Relaxed point defects in Mg2CoIr5B2 (P4/mbm)

Each is one defect in a periodic cell, named by the atoms that it adds and removes. Nearby atoms may have rearranged, and its site needn't be the most stable one. Unless it was free, the lattice is the bulk crystal's, which may come from another functional.

One Co vacancy (B16Co7Ir40Mg16, net moment 2.8 μB), relaxed in r2SCAN:
79
Lattice="-9.3758 0 -5.8169 0 9.3758 -5.8169 9.3758 0 -5.8169" pbc="T T T"
B -1.161 5.923 -14.572
B 3.452 8.215 -14.572
Mg 1.651 6.342 -14.539
Mg -3.034 7.725 -14.539
Ir -0.001 4.682 -13.087
Ir -2.672 5.357 -13.102
Ir 4.019 6.703 -13.102
Ir -0.664 7.363 -13.072
Ir 2.013 8.712 -13.072
Ir 4.693 9.375 -13.087
Mg -1.631 3.005 -11.634
B 1.155 3.453 -11.634
B -1.201 5.853 -11.634
Mg 1.668 6.327 -11.634
Mg -3.049 7.708 -11.634
Mg 6.371 7.745 -11.634
B -5.922 8.221 -11.634
B 3.523 8.175 -11.634
Ir -1.964 0.642 -10.172
Ir 0.642 1.964 -10.172
Ir -4.001 2.67 -10.188
Ir 2.67 4.001 -10.188
Ir -0.001 4.682 -10.18
Ir -2.672 5.357 -10.165
Ir 6.706 5.375 -10.188
Ir -5.375 6.706 -10.188
Ir 4.019 6.703 -10.165
Ir -0.664 7.363 -10.196
Ir 8.734 7.412 -10.172
Ir -7.412 8.734 -10.172
Ir 2.013 8.712 -10.196
Ir 4.693 9.375 -10.18
B -3.452 1.161 -8.755
B 1.161 3.452 -8.755
Co 0 0 -8.713
Mg 3.034 1.651 -8.722
Mg -1.651 3.034 -8.722
Co -4.688 4.688 -8.725
Co 4.688 4.688 -8.725
B -1.161 5.923 -8.695
Mg 1.651 6.342 -8.729
Mg -3.034 7.725 -8.729
B 3.452 8.215 -8.695
Ir -4.693 0.001 -7.27
Ir 7.412 0.642 -7.278
Ir -2.013 0.664 -7.255
Ir -8.734 1.964 -7.278
Ir 0.664 2.013 -7.255
Ir -4.019 2.672 -7.285
Ir 5.375 2.67 -7.262
Ir -6.706 4.001 -7.262
Ir 2.672 4.019 -7.285
Ir 0.001 4.693 -7.27
Ir -2.67 5.375 -7.262
Ir 4.001 6.706 -7.262
Ir -0.642 7.412 -7.278
Ir 1.964 8.734 -7.278
Co 0 0 -5.817
B -3.523 1.201 -5.817
B 5.922 1.155 -5.817
Mg -6.371 1.631 -5.817
Mg 3.049 1.668 -5.817
Mg -1.668 3.049 -5.817
B 1.201 3.523 -5.817
Co -4.688 4.688 -5.817
Co 4.688 4.688 -5.817
B -1.155 5.922 -5.817
Mg 1.631 6.371 -5.817
Ir -4.693 0.001 -4.363
Ir -2.013 0.664 -4.379
Ir 0.664 2.013 -4.379
Ir 0.001 4.693 -4.363
Ir -4.019 2.672 -4.348
Ir 2.672 4.019 -4.348
Co 0 0 -2.921
B -3.452 1.161 -2.878
Mg 3.034 1.651 -2.912
Mg -1.651 3.034 -2.912
B 1.161 3.452 -2.878
